Relaxed surfaces of Te2Bi5Ag (R3m)

Miller indices refer to the conventional cell with roughly a = 4.5 Å, c = 47.0 Å. A slab's termination, or an adsorbate's site, needn't be the most stable one. Unless it was free, the lattice is the bulk crystal's, which may come from another functional.

A (0001) slab (1 Ag, 5 Bi and 2 Te atoms), relaxed in r2SCAN+rVV10 with the first 4 atoms held:
8
Lattice="4.4971 0 0 -2.2486 3.8946 0 0 0 27.6068" pbc="T T F"
Te 2.249 1.298 10.879
Ag 0 0 11.869
Bi 0 0 14.697
Bi 0 2.596 16.289
Te 0 0 7.203
Bi 0 2.596 8.833
Bi 2.249 1.298 18.759
Bi 0 0 20.358

A (0001) slab (1 Ag, 5 Bi and 2 Te atoms), relaxed in r2SCAN+rVV10 with the first 3 atoms held:
8
Lattice="4.4971 0 0 -2.2486 3.8946 0 0 0 27.2883" pbc="T T F"
Bi 2.249 1.298 11.29
Bi 0 0 12.91
Te 0 2.596 15.419
Bi 0 0 7.146
Bi 0 2.596 8.768
Bi 2.249 1.298 17.063
Te 0 0 19.136
Ag 0 2.596 19.823

A (1 0 -1 10) slab (4 Ag, 20 Bi and 8 Te atoms), relaxed in r2SCAN+rVV10 with the first 10 atoms held:
32
Lattice="4.4971 0 0 0 20.3381 0 0 0 25.8864" pbc="T T F"
Bi 2.249 7.827 10.838
Bi 0 5.772 10.856
Te 2.249 2.005 12.293
Te 2.249 17.877 12.624
Bi 0 19.978 12.568
Ag 0 3.596 12.66
Bi 0 15.117 13.226
Bi 2.249 13.041 13.261
Bi 0 10.313 13.836
Bi 2.249 8.258 13.854
Bi 0 9.983 7.468
Bi 2.249 3.124 7.599
Bi 2.249 7.984 7.641
Bi 0 5.075 7.904
Te 0 19.795 9.53
Ag 2.249 1.176 9.586
Bi 2.249 17.381 9.619
Te 0 15.377 9.926
Bi 2.249 12.63 10.162
Bi 0 10.625 10.468
Te 0 4.682 15.224
Bi 2.249 2.172 15.575
Te 0 0.179 15.819
Bi 2.249 17.797 15.776
Ag 2.249 6.231 15.863
Bi 0 15.837 16.232
Ag 0 8.084 16.531
Bi 2.249 13.023 16.501
Bi 0 11.062 16.88
Bi 0 4.93 18.222
Te 2.249 7.581 18.228
Te 2.249 2.92 18.584

A (1 0 -1 10) slab (4 Ag, 20 Bi and 8 Te atoms), relaxed in r2SCAN+rVV10 with the first 10 atoms held:
32
Lattice="4.4971 0 0 0 20.3381 0 0 0 25.8864" pbc="T T F"
Bi 2.249 7.827 10.838
Bi 0 5.772 10.856
Te 2.249 2.005 12.293
Te 2.249 17.877 12.624
Bi 0 19.978 12.568
Ag 0 3.596 12.66
Bi 0 15.117 13.226
Bi 2.249 13.041 13.261
Bi 0 10.313 13.836
Bi 2.249 8.258 13.854
Bi 0 9.966 7.459
Bi 2.249 3.103 7.577
Bi 2.249 7.968 7.613
Bi 0 5.049 7.915
Te 0 19.802 9.511
Ag 2.249 1.171 9.589
Bi 2.249 17.384 9.622
Te 0 15.393 9.924
Bi 2.249 12.618 10.167
Bi 0 10.61 10.471
Te 0 4.727 15.23
Bi 2.249 2.196 15.562
Te 0 0.197 15.789
Bi 2.249 17.792 15.781
Ag 2.249 6.297 15.925
Bi 0 15.831 16.23
Bi 2.249 12.991 16.522
Ag 0 8.059 16.781
Bi 0 11.028 16.878
Bi 0 4.87 18.236
Te 2.249 7.456 18.404
Te 2.249 2.846 18.569

A (10-17) slab (4 Ag, 20 Bi and 8 Te atoms), relaxed in r2SCAN+rVV10 with the first 16 atoms held:
32
Lattice="4.4971 0 0 -2.2486 18.1021 0 0 0 25.9843" pbc="T T F"
Bi 2.249 8.44 10.598
Bi 2.249 13.255 10.806
Bi 0 10.47 10.922
Te 0 0.027 10.978
Bi 0 15.308 11.115
Bi 2.249 2.109 11.271
Te 0 4.487 11.392
Ag 2.249 5.995 12.018
Bi 0 10.396 13.967
Bi 0 15.211 14.174
Te 2.249 1.983 14.347
Bi 2.249 12.425 14.29
Bi 2.249 17.263 14.484
Bi 0 4.064 14.64
Te 2.249 6.442 14.76
Ag 0 7.95 15.386
Bi -0.002 6.338 7.042
Bi 2.246 8.242 7.577
Bi 0.002 11.099 7.745
Bi 2.25 13.117 7.769
Te 0 16.026 7.987
Bi 2.248 18.07 8.029
Te 2.248 2.391 8.223
Ag -0.001 4.041 8.589
Ag 2.248 9.735 16.421
Bi -0.001 14.591 17.288
Bi 2.25 1.425 17.396
Bi 2.248 12.584 17.434
Bi 2.25 17.483 17.524
Te 0 4.3 17.794
Bi 2.249 6.375 17.787
Te 0 8.862 18.016
